Relaxed structures from a DFT study of these cases:
- the reaction [C4H12NSi]* + Ru(dmbd)(CO)3 → [C4H12NSi]Ru(dmbd)(CO)2* + CO (Ru(dmbd)(CO)3 = tricarbonyl(2,3-dimethylbutadiene)ruthenium) at a full inhibitor layer of bis(dimethylamino)dimethylsilane (bound by SiMe2(NMe2)2 + H* → SiC4H12N* + C2H7N; 2.1 per nm²) on amorphous SiO2 with 4.1 OH per nm²
- tricarbonyl(2,3-dimethylbutadiene)ruthenium adsorbed on a full inhibitor layer of bis(dimethylamino)dimethylsilane (bound by SiMe2(NMe2)2 + H* → SiC4H12N* + C2H7N; 2.1 per nm²) on amorphous SiO2 with 4.1 OH per nm²
- the reaction [C4H12NSi]* + Ru(dmbd)(CO)3 → [C4H12NSi]Ru(dmbd)(CO)2* + CO (Ru(dmbd)(CO)3 = tricarbonyl(2,3-dimethylbutadiene)ruthenium) at a full inhibitor layer of bis(dimethylamino)dimethylsilane (bound by SiMe2(NMe2)2 + H* → SiC4H12N* + C2H7N; 2.1 per nm²), less one molecule per cell, on amorphous SiO2 with 4.1 OH per nm²
- tricarbonyl(2,3-dimethylbutadiene)ruthenium adsorbed on a full inhibitor layer of bis(dimethylamino)dimethylsilane (bound by SiMe2(NMe2)2 + H* → SiC4H12N* + C2H7N; 2.1 per nm²), less one molecule per cell, on amorphous SiO2 with 4.1 OH per nm²
- the reaction O-H* + Ru(dmbd)(CO)3 → O-Ru(CO)3(dmbd·H)* (Ru(dmbd)(CO)3 = tricarbonyl(2,3-dimethylbutadiene)ruthenium) at a full inhibitor layer of bis(dimethylamino)dimethylsilane (bound by SiMe2(NMe2)2 + H* → SiC4H12N* + C2H7N; 2.1 per nm²), less one molecule per cell, on amorphous SiO2 with 4.1 OH per nm²
- the reaction O-H* + Ru(dmbd)(CO)3 → O-Ru(CO)3(dmbd·H)* (Ru(dmbd)(CO)3 = tricarbonyl(2,3-dimethylbutadiene)ruthenium) at a full inhibitor layer of bis(dimethylamino)dimethylsilane (bound by SiMe2(NMe2)2 + H* → SiC4H12N* + C2H7N; 2.1 per nm²) on amorphous SiO2 with 4.1 OH per nm²
- the reaction Ru(dmbd)(CO)3 → Ru(dmbd)(CO)2* + CO (Ru(dmbd)(CO)3 = tricarbonyl(2,3-dimethylbutadiene)ruthenium) at a full inhibitor layer of bis(dimethylamino)dimethylsilane (bound by SiMe2(NMe2)2 + H* → SiC4H12N* + C2H7N; 2.1 per nm²) on amorphous SiO2 with 4.1 OH per nm²

They can include metastable forms and reference structures, such as a clean host or a free molecule. Learned potentials proposed many of the starting structures, and made any amorphous part.

A slab (C16H44N2O62RuSi31), relaxed in r2SCAN+rVV10 with the first 34 atoms held:
156
Lattice="12.0481 0 0 -0.1842 12.0409 0 0 0 30" pbc="T T F"
H 6.495 8.504 6
H 1.397 2.37 6.221
H 5.891 4.253 6.189
H 11.44 11.547 6.235
O 0.269 11.591 6.618
O 0.771 2.226 6.933
O 8.161 3.645 7.092
H 10.633 4.226 7.212
Si 6.606 3.958 7.436
Si 6.571 8.685 7.449
Si 0.771 0.764 7.654
O 7.192 10.182 7.744
H 2.94 4.14 7.884
Si 9.444 3.98 8.027
O 5.941 2.668 8.148
O 7.549 7.546 8.092
O 5.076 8.57 8.086
O 2.237 0.405 8.21
O 6.488 5.182 8.481
O 9.145 0.083 8.704
O 11.695 0.874 8.784
O 9.067 5.368 8.81
O 3.884 10.753 8.875
O 9.703 2.679 8.951
Si 7.654 6.183 8.968
Si 7.948 10.878 9.001
Si 3.326 0.06 9.346
Si 10.2 1.178 9.301
Si 4.285 9.267 9.312
O 8.806 9.659 9.647
O 2.968 8.441 9.835
O 6.863 11.426 10.101
O 5.329 9.28 10.562
O 2.308 11.819 10.685
Si 3.026 4.302 9.33
O 3.031 5.896 9.473
O 4.472 1.163 9.661
Si 5.365 2.513 9.661
O 4.395 3.75 9.99
O 1.82 3.594 10.146
O 7.319 6.454 10.522
Si 2.846 7.026 10.583
O 6.555 2.623 10.77
O 10.331 1.071 10.898
Si 9.185 9.491 11.227
O 1.397 6.787 11.274
O 11.743 3.257 11.498
O 10.648 10.052 11.541
O 4.121 7.05 11.602
Si 1.311 3.31 11.66
O 9.015 7.973 11.732
Si 7.08 11.49 11.711
O 9.063 3.172 11.789
Si 10.482 2.339 11.891
Si 4.977 8.406 11.922
Si 7.607 2.433 11.984
Si 7.676 7.087 11.96
Si 2 0.289 12.138
O 7.944 0.861 12.054
O 8.136 10.349 12.111
O 1.972 1.922 12.206
O 0.31 11.832 12.361
O 6.415 7.964 12.508
O 1.683 4.575 12.632
Si 1.145 6.114 12.739
O 5.83 11.335 12.728
Si 11.4 10.64 12.849
O 4.038 9.273 12.904
O 7.974 5.961 13.058
O 11.677 6.125 13.327
O 2.736 11.599 13.259
O 10.741 1.86 13.387
O 0.223 9.384 13.377
O 7.102 2.827 13.466
H 9.367 3.858 13.641
O 1.909 7.175 13.719
H 4.91 5.178 13.924
O 10.364 11.3 13.929
Si 3.36 10.282 13.974
Si 1.118 8.464 14.368
Si 5.929 11.361 14.383
Si 10.334 0.784 14.529
O 9.272 4.214 14.532
Si 8.545 5.67 14.547
H 7.975 10.447 14.522
O 8.768 1.087 14.84
Si 7.384 1.95 14.838
H 5.554 7.965 14.815
O 6.212 0.839 14.865
Si 11.286 6.448 14.902
O 2.297 9.448 14.872
O 7.105 10.402 14.932
C 4.692 4.904 14.962
O 9.694 6.752 14.959
O 4.525 10.79 14.986
H 4.83 3.827 15.053
H 3.637 5.124 15.14
O 0.063 7.783 15.396
O 2.697 2.229 15.637
O 7.385 5.632 15.651
O 11.288 0.943 15.8
O 11.722 5.201 15.806
C 5.483 7.711 15.873
H 7.43 3.779 16.1
Si 5.775 5.899 16.086
C 3.101 1.279 16.155
H 11.42 1.828 16.225
O 7.19 2.843 16.156
H 4.49 7.999 16.225
H 6.222 8.329 16.381
H 2.347 4.165 17.047
H 9.474 3.624 17.126
C 1.739 11.013 17.094
O 0.693 10.532 17.173
Ru 3.415 11.84 17.206
H 6.476 0.474 17.425
H 4.692 3.58 17.4
Si -0.025 4.757 17.364
H 2.144 5.874 17.44
N 11.464 3.108 17.57
H 9.689 1.967 17.671
C 1.793 4.864 17.673
N 5.614 5.442 17.726
H 6.622 10.212 17.696
C 10.023 2.996 17.826
C 5.566 0.47 18.013
H 1.238 2.277 18.229
C 5.192 4.137 18.192
H 10.011 5.962 18.194
H 11.467 6.943 18.35
H 11.887 1.217 18.378
H 6.715 7.121 18.358
H 5.41 9.161 18.448
H 5.35 1.421 18.482
C 0.179 2.252 18.483
H 6.048 3.537 18.529
C 11.071 5.929 18.455
C 5.951 10.101 18.548
H 2.044 4.661 18.716
C 6.353 6.167 18.742
C 5.043 11.287 18.663
H 9.756 3.292 18.851
H 4.497 4.237 19.035
H 7.225 5.595 19.094
C 3.135 0.349 19.169
C 3.768 11.189 19.272
H 3.568 1.313 19.429
H 6.571 10.032 19.448
H 2.107 0.249 19.504
H 0.059 2.543 19.537
H 11.145 5.651 19.51
H 3.629 9.036 19.511
H 5.721 6.373 19.616
H 2.172 9.932 19.942
C 3.262 9.957 19.961
H 3.57 9.958 21.012

A slab (C17H44N2O63RuSi31), relaxed in r2SCAN+rVV10 with the first 34 atoms held:
158
Lattice="12.0481 0 0 -0.1842 12.0409 0 0 0 30" pbc="T T F"
H 6.495 8.504 6
H 1.397 2.37 6.221
H 5.891 4.253 6.189
H 11.44 11.547 6.236
O 0.269 11.591 6.618
O 0.771 2.226 6.933
O 8.161 3.645 7.092
H 10.633 4.226 7.212
Si 6.606 3.958 7.436
Si 6.571 8.685 7.449
Si 0.771 0.764 7.654
O 7.192 10.182 7.744
H 2.94 4.14 7.884
Si 9.444 3.98 8.027
O 5.941 2.668 8.148
O 7.549 7.546 8.092
O 5.076 8.57 8.086
O 2.237 0.405 8.21
O 6.488 5.182 8.481
O 9.145 0.083 8.704
O 11.695 0.874 8.784
O 9.067 5.368 8.81
O 3.884 10.753 8.875
O 9.703 2.679 8.951
Si 7.654 6.183 8.968
Si 7.948 10.878 9.001
Si 3.326 0.06 9.346
Si 10.2 1.178 9.301
Si 4.285 9.267 9.312
O 8.806 9.659 9.647
O 2.968 8.441 9.835
O 6.863 11.426 10.101
O 5.329 9.28 10.562
O 2.308 11.819 10.685
Si 3.012 4.296 9.337
O 3.004 5.891 9.479
O 4.475 1.164 9.664
Si 5.371 2.515 9.672
O 4.384 3.744 9.991
O 1.803 3.602 10.172
O 7.296 6.48 10.509
Si 2.852 7.026 10.588
O 6.548 2.633 10.807
O 10.338 1.069 10.9
Si 9.202 9.477 11.211
O 1.422 6.799 11.321
O 10.691 10.008 11.448
O 11.742 3.226 11.591
O 4.144 7.037 11.583
Si 1.311 3.311 11.692
O 9.012 7.968 11.728
Si 7.096 11.475 11.708
O 9.071 3.134 11.876
Si 4.972 8.409 11.92
O 7.956 0.846 12.034
Si 10.486 2.286 11.959
Si 7.597 2.41 12.031
Si 7.661 7.097 11.95
Si 2.014 0.295 12.136
O 8.179 10.354 12.106
O 1.995 1.928 12.23
O 0.318 11.84 12.329
O 6.408 7.981 12.522
O 1.689 4.575 12.669
Si 11.461 10.581 12.745
O 5.855 11.308 12.728
Si 1.169 6.123 12.782
O 3.972 9.254 12.863
O 7.96 5.946 13.011
O 0.359 9.354 13.202
O 2.741 11.621 13.27
O 10.768 1.726 13.435
O 11.704 6.159 13.367
O 7.097 2.745 13.532
H 9.272 3.917 13.591
H 4.887 5.733 13.691
O 1.946 7.16 13.785
O 10.404 11.149 13.854
Si 3.367 10.284 13.959
H 5.018 4.081 14.289
Si 1.153 8.496 14.328
H 7.928 10.234 14.391
Si 5.948 11.293 14.39
Si 10.285 0.596 14.498
O 9.327 4.31 14.473
Si 8.551 5.733 14.51
C 4.756 5.102 14.573
O 8.737 0.919 14.774
H 3.693 5.129 14.825
O 6.196 0.76 14.93
Si 7.4 1.846 14.903
Si 11.261 6.574 14.909
O 9.672 6.859 14.889
O 2.275 9.511 14.89
O 7.113 10.301 14.897
O 4.549 10.714 14.946
O 0.015 7.948 15.335
H 1.73 3.598 15.504
O 7.378 5.85 15.583
H 5.44 8.147 15.765
O 11.054 0.705 15.909
H 0.362 2.57 15.917
O 11.674 5.449 15.949
Si 5.785 5.731 15.98
H 11.913 0.286 16.055
O 7.46 2.701 16.231
C 1.142 3.204 16.34
H 6.804 3.416 16.535
H 4.118 3.426 16.583
C 5.257 7.41 16.553
H 9.608 4.189 16.806
H 4.196 7.451 16.808
C 1.57 11.77 16.829
H 1.797 2.599 16.962
H 10.363 2.637 17.198
N 5.808 4.505 17.229
Si 0.377 4.659 17.187
H 2.429 5.965 17.265
H 5.827 7.735 17.426
O 2.548 11.609 17.356
C 4.629 3.687 17.51
C 10.012 3.579 17.614
H 4.931 2.759 18.001
C 1.588 5.837 17.952
H 10.087 6.139 18.076
H 1.139 6.822 18.102
H 9.775 0.62 18.226
H 3.92 4.194 18.172
H 7.416 5.428 18.227
H 9.208 3.374 18.315
N 11.106 4.279 18.323
C 6.523 4.846 18.46
H 11.389 11.585 18.824
H 8.431 1.53 18.916
H 1.978 5.486 18.907
C 10.536 5.531 18.874
H 6.837 3.93 18.971
C 9.264 0.872 19.156
H 5.894 5.42 19.152
O 2.589 2.106 19.254
H 11.301 6.11 19.386
C 1.525 2.521 19.47
H 9.762 5.277 19.6
H 8.653 11.987 19.556
H 0.74 11.594 19.917
C 11.7 11.647 19.868
Ru 11.874 2.97 20.083
C 10.167 1.469 20.199
H 11.308 10.763 20.382
C 11.388 0.849 20.544
H 8.976 3.226 20.542
C 9.842 2.68 20.91
C 0.364 4.436 21.122
C 0.093 1.493 21.599
H 1.091 1.105 21.777
O 0.737 5.221 21.881
H 9.93 2.707 21.99
H 11.629 1.772 22.515

A slab (C16H44N2O62RuSi31), relaxed in r2SCAN+rVV10 with the first 34 atoms held:
156
Lattice="12.0481 0 0 -0.1842 12.0409 0 0 0 30" pbc="T T F"
H 6.495 8.504 6
H 1.397 2.37 6.221
H 5.891 4.253 6.189
H 11.44 11.547 6.236
O 0.269 11.591 6.618
O 0.771 2.226 6.933
O 8.161 3.645 7.092
H 10.633 4.226 7.212
Si 6.606 3.958 7.436
Si 6.571 8.685 7.449
Si 0.771 0.764 7.654
O 7.192 10.182 7.744
H 2.94 4.14 7.884
Si 9.444 3.98 8.027
O 5.941 2.668 8.148
O 7.549 7.546 8.092
O 5.076 8.57 8.086
O 2.237 0.405 8.21
O 6.488 5.182 8.481
O 9.145 0.083 8.704
O 11.695 0.874 8.784
O 9.067 5.368 8.81
O 3.884 10.753 8.875
O 9.703 2.679 8.951
Si 7.654 6.183 8.968
Si 7.948 10.878 9.001
Si 3.326 0.06 9.346
Si 10.2 1.178 9.301
Si 4.285 9.267 9.312
O 8.806 9.659 9.647
O 2.968 8.441 9.835
O 6.863 11.426 10.101
O 5.329 9.28 10.562
O 2.308 11.819 10.685
Si 3.013 4.297 9.338
O 3.008 5.892 9.481
O 4.476 1.163 9.664
Si 5.371 2.514 9.672
O 4.384 3.743 9.992
O 1.802 3.604 10.171
O 7.296 6.479 10.51
Si 2.853 7.027 10.59
O 6.548 2.631 10.809
O 10.339 1.07 10.9
Si 9.203 9.475 11.21
O 1.423 6.801 11.322
O 10.693 10.006 11.441
O 11.742 3.228 11.591
O 4.143 7.04 11.588
Si 1.311 3.314 11.692
O 9.011 7.968 11.73
Si 7.096 11.474 11.708
O 9.071 3.133 11.877
Si 4.969 8.413 11.924
O 7.958 0.844 12.035
Si 10.487 2.287 11.957
Si 7.597 2.408 12.033
Si 7.658 7.097 11.952
Si 2.017 0.297 12.136
O 8.181 10.354 12.106
O 1.994 1.93 12.228
O 0.32 11.839 12.328
O 6.408 7.984 12.523
O 1.689 4.578 12.668
Si 11.465 10.577 12.736
O 5.856 11.306 12.727
Si 1.17 6.127 12.783
O 3.971 9.259 12.867
O 7.956 5.947 13.014
O 0.361 9.35 13.195
O 2.744 11.626 13.27
O 10.77 1.722 13.432
O 11.704 6.162 13.366
O 7.1 2.743 13.534
H 9.269 3.92 13.589
H 4.882 5.727 13.731
O 1.947 7.163 13.787
O 10.406 11.144 13.846
Si 3.365 10.29 13.966
H 4.994 4.075 14.335
Si 1.154 8.5 14.329
H 7.911 10.2 14.354
Si 5.95 11.289 14.39
Si 10.282 0.588 14.486
O 9.33 4.31 14.471
Si 8.55 5.732 14.512
C 4.747 5.101 14.617
O 8.743 0.917 14.78
O 6.203 0.755 14.931
Si 7.403 1.844 14.906
H 3.686 5.144 14.873
Si 11.261 6.578 14.909
O 9.671 6.859 14.889
O 2.268 9.522 14.891
O 7.12 10.3 14.892
O 4.552 10.714 14.949
O 0.012 7.953 15.332
H 1.804 3.569 15.467
H 0.275 2.713 15.594
O 7.38 5.845 15.588
H 5.427 8.139 15.802
O 11.056 0.69 15.904
H 11.943 0.338 15.995
O 11.675 5.457 15.95
Si 5.794 5.725 16.012
O 7.467 2.698 16.233
C 1.08 3.159 16.179
H 6.819 3.418 16.546
C 5.278 7.404 16.598
H 4.111 3.442 16.667
H 1.576 2.386 16.76
H 9.605 4.198 16.828
H 4.228 7.44 16.896
Si 0.395 4.594 17.128
H 10.337 2.62 17.156
H 2.508 5.803 17.202
N 5.841 4.498 17.259
H 5.881 7.732 17.447
C 10.021 3.558 17.606
C 4.682 3.661 17.569
C 1.663 5.711 17.89
H 5.016 2.71 17.991
H 1.257 6.714 18.04
H 10.168 6.098 18.141
H 9.682 0.591 18.159
H 7.472 5.422 18.221
H 9.237 3.352 18.329
H 4.018 4.131 18.301
N 11.155 4.212 18.294
C 6.587 4.836 18.474
H 11.306 11.515 18.6
H 2.04 5.345 18.845
H 8.409 1.529 18.941
C 10.636 5.46 18.903
O 2.6 1.908 18.986
H 6.917 3.918 18.971
C 9.229 0.836 19.12
H 5.974 5.404 19.184
C 1.565 2.348 19.272
H 11.436 6.011 19.395
H 8.606 11.956 19.518
H 0.71 11.444 19.616
C 11.671 11.523 19.627
H 9.891 5.203 19.656
Ru 11.956 2.825 19.981
C 10.207 1.372 20.126
H 11.286 10.625 20.122
C 11.426 0.706 20.38
H 9.095 3.154 20.579
C 9.958 2.57 20.89
C 0.539 4.24 21.04
C 0.195 1.285 21.425
H 1.189 0.864 21.544
O 0.985 4.985 21.801
H 10.088 2.555 21.967
H 11.778 1.542 22.372

A slab (C17H44N2O63RuSi31), relaxed in r2SCAN+rVV10 with the first 34 atoms held:
158
Lattice="12.0481 0 0 -0.1842 12.0409 0 0 0 30" pbc="T T F"
H 6.495 8.504 6
H 1.397 2.37 6.221
H 5.891 4.253 6.189
H 11.44 11.547 6.236
O 0.269 11.591 6.618
O 0.771 2.226 6.933
O 8.161 3.645 7.092
H 10.633 4.226 7.212
Si 6.606 3.958 7.436
Si 6.571 8.685 7.449
Si 0.771 0.764 7.654
O 7.192 10.182 7.744
H 2.94 4.14 7.884
Si 9.444 3.98 8.027
O 5.941 2.668 8.148
O 7.549 7.546 8.092
O 5.076 8.57 8.086
O 2.237 0.405 8.21
O 6.488 5.182 8.481
O 9.145 0.083 8.704
O 11.695 0.874 8.784
O 9.067 5.368 8.81
O 3.884 10.753 8.875
O 9.703 2.679 8.951
Si 7.654 6.183 8.968
Si 7.948 10.878 9.001
Si 3.326 0.06 9.346
Si 10.2 1.178 9.301
Si 4.285 9.267 9.312
O 8.806 9.659 9.647
O 2.968 8.441 9.835
O 6.863 11.426 10.101
O 5.329 9.28 10.562
O 2.308 11.819 10.685
Si 3.008 4.295 9.334
O 3.009 5.892 9.471
O 4.472 1.163 9.661
Si 5.364 2.516 9.666
O 4.377 3.743 9.99
O 1.797 3.602 10.163
O 7.305 6.465 10.516
Si 2.854 7.024 10.58
O 6.535 2.633 10.794
O 10.361 1.107 10.901
Si 9.193 9.473 11.213
O 1.424 6.797 11.309
O 10.68 10.008 11.454
O 11.736 3.278 11.59
O 4.142 7.037 11.582
Si 1.304 3.316 11.684
O 9.01 7.964 11.735
Si 7.104 11.491 11.707
O 9.046 3.168 11.807
Si 10.46 2.354 11.943
Si 4.98 8.403 11.919
O 7.981 0.858 11.996
Si 7.608 2.424 11.995
Si 7.672 7.072 11.96
Si 2.009 0.294 12.134
O 8.164 10.347 12.109
O 1.977 1.927 12.223
O 0.32 11.826 12.332
O 6.412 7.955 12.523
O 1.719 4.573 12.659
Si 11.453 10.578 12.748
Si 1.184 6.114 12.767
O 5.873 11.352 12.751
O 3.996 9.257 12.873
O 7.99 5.924 13.028
O 0.331 9.34 13.219
O 11.717 6.136 13.347
O 2.748 11.619 13.26
O 10.753 1.772 13.414
O 7.054 2.702 13.493
H 4.743 6.019 13.805
O 1.951 7.159 13.77
O 10.394 11.16 13.85
Si 3.364 10.285 13.958
H 5.098 4.326 14.133
Si 1.153 8.487 14.325
Si 10.287 0.628 14.441
H 7.894 10.202 14.36
Si 5.942 11.29 14.408
C 4.732 5.253 14.582
Si 8.528 5.762 14.552
O 8.716 0.867 14.711
Si 7.394 1.811 14.842
O 9.206 4.317 14.752
O 9.699 6.861 14.845
H 3.688 5.107 14.868
Si 11.279 6.544 14.884
O 2.274 9.504 14.882
O 7.11 10.298 14.91
O 6.189 0.747 15.006
O 4.541 10.715 14.955
O 0.033 7.908 15.34
H 8.728 3.752 15.397
O 7.329 6.036 15.587
O 11.157 0.826 15.796
O 11.692 5.38 15.9
Si 5.773 5.771 16.019
O 7.563 2.764 16.114
H 1.917 3.429 16.146
H 5.081 8.115 16.168
H 4.325 3.206 16.305
H 11.035 0.179 16.494
H 0.414 2.605 16.511
H 6.817 3.461 16.494
H 2.198 6.456 16.768
C 1.161 3.284 16.923
C 5.204 7.3 16.888
H 9.953 3.632 17.145
N 5.881 4.374 17.116
C 4.669 3.556 17.277
Si 0.409 4.929 17.291
H 4.256 7.171 17.412
H 9.706 6.02 17.516
H 5.953 7.627 17.613
C 1.628 6.27 17.684
H 1.643 2.806 17.775
H 3.863 4.106 17.77
O 8.832 0.234 17.921
H 4.902 2.682 17.891
H 1.151 7.211 17.961
C 10.301 3.607 18.183
C 7.911 0.73 18.342
H 10.865 2.69 18.345
H 7.37 5.298 18.285
C 6.49 4.667 18.422
C 10.28 5.988 18.449
N 11.142 4.784 18.499
H 2.325 5.998 18.476
H 10.888 6.891 18.522
H 9.429 3.605 18.836
H 6.803 3.731 18.895
H 5.788 5.173 19.092
H 9.594 5.979 19.295
O 2.828 3.725 20.064
C 1.726 4.073 20.172
H 10.333 1.401 20.346
H 8.876 2.393 20.509
Ru -0.004 4.601 20.627
C 0.359 6.438 20.766
C 9.766 2.039 21.026
O 0.639 7.529 21.02
H 9.135 4.694 21.055
H 0.221 1.021 21.285
C 10.565 3.182 21.582
C 10.062 4.533 21.602
H 9.425 1.406 21.852
C 0.48 1.64 22.144
C 11.852 2.978 22.129
H 1.563 1.758 22.169
H 10.116 5.113 22.517
C 0.444 4.156 22.668
H 0.192 1.09 23.046
H 1.484 4.043 22.96
H 11.933 4.803 23.336

A slab (C16H44N2O62RuSi31), relaxed in r2SCAN+rVV10 with the first 34 atoms held:
156
Lattice="12.0481 0 0 -0.1842 12.0409 0 0 0 30" pbc="T T F"
H 6.495 8.504 6
H 1.397 2.37 6.221
H 5.891 4.253 6.189
H 11.44 11.547 6.236
O 0.269 11.591 6.618
O 0.771 2.226 6.933
O 8.161 3.645 7.092
H 10.633 4.226 7.212
Si 6.606 3.958 7.436
Si 6.571 8.685 7.449
Si 0.771 0.764 7.654
O 7.192 10.182 7.744
H 2.94 4.14 7.884
Si 9.444 3.98 8.027
O 5.941 2.668 8.148
O 7.549 7.546 8.092
O 5.076 8.57 8.086
O 2.237 0.405 8.21
O 6.488 5.182 8.481
O 9.145 0.083 8.704
O 11.695 0.874 8.784
O 9.067 5.368 8.81
O 3.884 10.753 8.875
O 9.703 2.679 8.951
Si 7.654 6.183 8.968
Si 7.948 10.878 9.001
Si 3.326 0.06 9.346
Si 10.2 1.178 9.301
Si 4.285 9.267 9.312
O 8.806 9.659 9.647
O 2.968 8.441 9.835
O 6.863 11.426 10.101
O 5.329 9.28 10.562
O 2.308 11.819 10.685
Si 3.006 4.294 9.334
O 3.007 5.891 9.47
O 4.472 1.163 9.661
Si 5.364 2.516 9.667
O 4.376 3.743 9.99
O 1.795 3.6 10.163
O 7.306 6.466 10.516
Si 2.855 7.023 10.579
O 6.534 2.631 10.797
O 10.359 1.105 10.902
Si 9.193 9.475 11.213
O 1.425 6.796 11.31
O 10.679 10.014 11.455
O 11.735 3.273 11.595
O 4.145 7.035 11.579
Si 1.303 3.314 11.685
O 9.013 7.966 11.734
Si 7.102 11.49 11.708
O 9.043 3.166 11.809
Si 10.457 2.351 11.946
Si 4.982 8.401 11.918
O 7.978 0.856 12.002
Si 7.605 2.423 12.001
Si 7.675 7.073 11.96
Si 2.012 0.294 12.134
O 8.164 10.348 12.11
O 1.978 1.926 12.223
O 0.323 11.824 12.338
O 6.414 7.956 12.523
O 1.718 4.571 12.659
Si 11.457 10.575 12.75
O 5.869 11.347 12.747
Si 1.186 6.113 12.766
O 3.995 9.252 12.872
O 7.996 5.927 13.027
O 0.334 9.333 13.213
O 11.72 6.138 13.347
O 2.754 11.619 13.259
O 10.747 1.766 13.416
O 7.054 2.701 13.5
H 4.747 6.01 13.78
O 1.956 7.156 13.77
O 10.407 11.153 13.865
Si 3.367 10.283 13.956
H 5.097 4.321 14.136
Si 1.157 8.484 14.322
H 7.883 10.177 14.33
Si 5.943 11.286 14.405
Si 10.288 0.621 14.45
C 4.733 5.256 14.569
Si 8.527 5.77 14.554
O 8.722 0.879 14.722
O 9.196 4.32 14.758
O 9.704 6.862 14.847
Si 7.392 1.81 14.85
H 3.687 5.118 14.855
Si 11.283 6.544 14.886
O 2.271 9.507 14.879
O 7.115 10.294 14.899
O 6.19 0.742 15.002
O 4.543 10.709 14.954
O 0.039 7.908 15.341
H 8.711 3.758 15.401
O 7.325 6.056 15.581
O 11.144 0.807 15.817
O 11.7 5.381 15.898
Si 5.766 5.791 16.005
O 7.551 2.765 16.123
H 1.92 3.45 16.088
H 5.085 8.141 16.118
H 11.373 0.015 16.306
H 4.314 3.232 16.312
H 0.436 2.595 16.469
H 6.819 3.457 16.486
H 2.186 6.468 16.825
C 5.188 7.332 16.847
C 1.182 3.279 16.877
H 9.954 3.64 17.062
N 5.866 4.409 17.116
C 4.653 3.597 17.281
Si 0.408 4.905 17.286
H 4.228 7.212 17.352
H 9.714 6.008 17.535
H 5.922 7.662 17.586
H 1.686 2.795 17.713
C 1.606 6.25 17.728
H 3.843 4.155 17.76
H 4.877 2.733 17.91
H 1.11 7.178 18.019
C 10.288 3.565 18.1
H 10.841 2.637 18.228
H 7.355 5.343 18.277
C 6.474 4.715 18.419
N 11.134 4.721 18.475
C 10.279 5.931 18.472
H 2.295 5.971 18.523
H 10.889 6.826 18.593
H 9.408 3.543 18.741
H 6.785 3.786 18.905
H 5.772 5.231 19.083
H 9.584 5.885 19.309
O 2.824 3.634 20.039
H 10.31 1.217 20.117
C 1.713 3.954 20.139
H 8.854 2.204 20.306
Ru -0.034 4.429 20.597
C 9.738 1.826 20.818
C 0.3 6.259 20.847
H 0.213 0.821 20.999
H 9.106 4.479 20.991
O 0.568 7.337 21.163
C 10.533 2.939 21.439
C 10.025 4.286 21.54
H 9.388 1.158 21.612
C 0.457 1.377 21.904
H 1.539 1.504 21.949
C 11.817 2.706 21.98
H 10.06 4.802 22.494
C 0.395 3.849 22.606
H 0.167 0.758 22.76
H 1.432 3.724 22.902
H 11.869 4.443 23.311
